Relaxed surfaces of PaHf2N3O2 (Cmcm)

Miller indices refer to the conventional cell with roughly a = 4.1 Å, b = 10.6 Å, c = 10.8 Å. A slab's termination, or an adsorbate's site, needn't be the most stable one. Unless it was free, the lattice is the bulk crystal's, which may come from another functional.

A (010) slab (8 Hf, 12 N, 8 O and 4 Pa atoms), relaxed in r2SCAN:
32
Lattice="4.1135 0 0 0 11.0145 0 0 0 25.2735" pbc="T T F"
O 0 6.583 7.84
O 0 9.939 7.84
Hf 0 0.526 8.997
Hf 0 4.981 8.997
Pa 0 8.261 9.138
N 2.057 0.782 9.451
N 2.057 4.725 9.451
N 0 2.754 9.707
N 2.057 8.261 10.141
N 0 6.318 10.533
N 0 10.204 10.533
Pa 2.057 2.754 10.559
Hf 2.057 6.242 11.118
Hf 2.057 10.28 11.118
O 2.057 1.201 12.175
O 2.057 4.307 12.175
O 2.057 6.708 13.099
O 2.057 9.814 13.099
Hf 2.057 0.735 14.155
Hf 2.057 4.772 14.155
N 0 0.811 14.74
N 0 4.697 14.74
Pa 2.057 8.261 14.715
N 2.057 2.754 15.133
N 0 8.261 15.566
N 2.057 6.289 15.822
N 2.057 10.232 15.822
Pa 0 2.754 16.135
Hf 0 6.033 16.277
Hf 0 10.489 16.277
O 0 1.076 17.434
O 0 4.432 17.434

A (110) slab (12 Hf, 18 N, 12 O and 6 Pa atoms), relaxed in r2SCAN:
48
Lattice="5.7143 0 0 0 11.0145 0 0 0 25.474" pbc="T T F"
N 1.405 6.325 7.823
N 1.405 10.197 7.823
Pa 2.381 8.261 8.104
N 2.093 2.754 8.178
Hf 2.73 0.706 8.503
Hf 2.73 4.801 8.503
O 3.872 6.773 8.719
O 3.872 9.748 8.719
O 4.698 1.148 9.028
O 4.698 4.359 9.028
Hf 0.017 6.224 9.413
Hf 0.017 10.298 9.413
Pa 0.413 2.754 9.582
N 0.907 8.261 9.756
N 1.545 0.796 10.099
N 1.545 4.711 10.099
N 5.507 6.336 11.576
N 5.507 10.186 11.576
N 0.434 2.754 11.834
Pa 0.893 8.261 12.01
Hf 1.295 0.673 12.211
Hf 1.295 4.834 12.211
O 2.342 6.701 12.59
O 2.342 9.821 12.59
O 3.164 1.194 12.884
O 3.164 4.314 12.884
Hf 4.212 6.18 13.263
Hf 4.212 10.342 13.263
Pa 4.613 2.754 13.464
N 5.073 8.261 13.64
N 5.713 0.829 13.898
N 5.713 4.679 13.898
N 3.961 6.303 15.375
N 3.961 10.218 15.375
N 4.6 2.754 15.718
Pa 5.094 8.261 15.892
Hf 5.49 0.717 16.061
Hf 5.49 4.79 16.061
O 0.808 6.655 16.446
O 0.808 9.867 16.446
O 1.634 1.266 16.755
O 1.634 4.241 16.755
Hf 2.777 6.214 16.971
Hf 2.777 10.308 16.971
N 3.413 8.261 17.296
Pa 3.126 2.754 17.37
N 4.101 0.818 17.651
N 4.101 4.69 17.651

A (100) slab (20 Hf, 30 N, 20 O and 10 Pa atoms), relaxed in r2SCAN:
80
Lattice="10.6626 0 0 0 11.0145 0 0 0 23.727" pbc="T T F"
O 0.428 1.215 7.671
Pa 2.031 2.754 7.699
O 0.428 4.292 7.671
O 10.235 6.722 7.671
Pa 8.631 8.261 7.699
O 10.235 9.8 7.671
N 3.051 0.833 7.781
N 8.356 2.754 7.838
N 3.051 4.675 7.781
N 7.611 6.34 7.781
N 2.307 8.261 7.838
N 7.611 10.182 7.781
Hf 9.08 0.713 7.904
Hf 9.08 4.794 7.904
Hf 1.583 6.22 7.904
Hf 1.583 10.302 7.904
Hf 3.776 0.708 9.763
N 8.563 0.79 9.826
O 5.782 1.188 9.776
N 2.834 2.754 9.764
Pa 7.328 2.754 9.769
O 5.782 4.319 9.776
N 8.563 4.717 9.826
Hf 3.776 4.799 9.763
Hf 6.887 6.216 9.763
N 2.1 6.298 9.826
O 4.881 6.695 9.776
Pa 3.334 8.261 9.769
N 7.829 8.261 9.764
O 4.881 9.827 9.776
N 2.1 10.224 9.826
Hf 6.887 10.306 9.763
Hf 9.112 0.661 11.863
N 3.189 0.837 11.863
O 0.438 1.197 11.863
Pa 2.015 2.754 11.863
N 8.168 2.754 11.863
O 0.438 4.311 11.863
N 3.189 4.671 11.863
Hf 9.112 4.846 11.863
Hf 1.551 6.168 11.863
N 7.474 6.344 11.863
O 10.225 6.704 11.863
N 2.494 8.261 11.863
Pa 8.648 8.261 11.863
O 10.225 9.818 11.863
N 7.474 10.178 11.863
Hf 1.551 10.354 11.863
N 8.563 0.79 13.901
N 8.563 4.717 13.901
N 2.1 6.298 13.901
N 2.1 10.224 13.901
Hf 3.776 0.708 13.964
O 5.782 1.188 13.951
N 2.834 2.754 13.962
Pa 7.328 2.754 13.958
O 5.782 4.319 13.951
Hf 3.776 4.799 13.964
Hf 6.887 6.216 13.964
O 4.881 6.695 13.951
Pa 3.334 8.261 13.958
N 7.829 8.261 13.962
O 4.881 9.827 13.951
Hf 6.887 10.306 13.964
Hf 9.08 0.713 15.823
Hf 9.08 4.794 15.823
Hf 1.583 6.22 15.823
Hf 1.583 10.302 15.823
N 3.051 0.833 15.946
N 8.356 2.754 15.889
N 3.051 4.675 15.946
N 7.611 6.34 15.946
N 2.307 8.261 15.889
N 7.611 10.182 15.946
Pa 2.031 2.754 16.028
Pa 8.631 8.261 16.028
O 0.428 1.215 16.056
O 0.428 4.292 16.056
O 10.235 6.722 16.056
O 10.235 9.8 16.056

A (041) slab (16 Hf, 24 N, 16 O and 8 Pa atoms), relaxed in r2SCAN:
64
Lattice="4.1135 0 0 2.0567 22.665 0 0 0 28.1533" pbc="T T F"
O 2.057 18.63 7.998
Pa 2.057 20.503 9.013
Hf 2.057 17.265 9.447
O 2.057 11.107 9.619
N 2.057 22.522 9.652
N 4.113 20.6 9.806
N 4.113 17.11 9.939
Hf 2.057 0.249 10.327
O 2.057 7.822 10.35
Hf 2.057 12.913 10.409
N 2.057 15.252 10.608
N 2.057 18.892 10.689
O 2.057 2.149 10.764
N 4.113 13.266 10.797
Pa 2.057 9.739 11.249
Hf 4.113 18.913 11.275
Pa 4.113 15.422 11.453
Hf 2.057 6.5 11.822
N 4.113 9.976 12.222
N 2.057 11.95 12.199
O 2.057 0.054 12.276
N 4.113 6.374 12.333
O 4.113 17.28 12.709
Hf 2.057 2.241 12.757
Hf 4.113 12.143 12.753
N 2.057 8.16 13.023
N 2.057 4.493 13.063
O 4.113 19.823 13.079
N 4.113 2.537 13.34
O 4.113 14.278 13.364
Hf 4.113 8.211 13.612
Pa 4.113 4.692 13.869
Pa 4.113 21.735 14.285
Hf 4.113 18.216 14.542
N 2.057 1.225 14.813
O 4.113 12.149 14.789
O 4.113 6.604 15.074
N 2.057 18.267 15.13
N 2.057 21.934 15.091
Hf 4.113 1.521 15.396
O 4.113 9.147 15.444
Hf 4.113 14.285 15.4
N 4.113 20.054 15.82
O 4.113 3.708 15.877
N 4.113 16.451 15.931
N 2.057 14.477 15.955
Hf 2.057 19.927 16.331
Pa 4.113 11.005 16.7
Hf 4.113 7.514 16.879
Pa 2.057 16.688 16.904
O 4.113 1.613 17.39
N 4.113 13.161 17.357
N 2.057 7.535 17.464
N 2.057 11.176 17.545
Hf 2.057 13.514 17.745
Hf 4.113 3.513 17.826
O 2.057 18.605 17.804
N 4.113 9.317 18.214
N 4.113 5.828 18.347
N 2.057 3.905 18.501
O 2.057 15.321 18.534
Hf 2.057 9.162 18.706
Pa 2.057 5.924 19.14
O 2.057 7.797 20.156
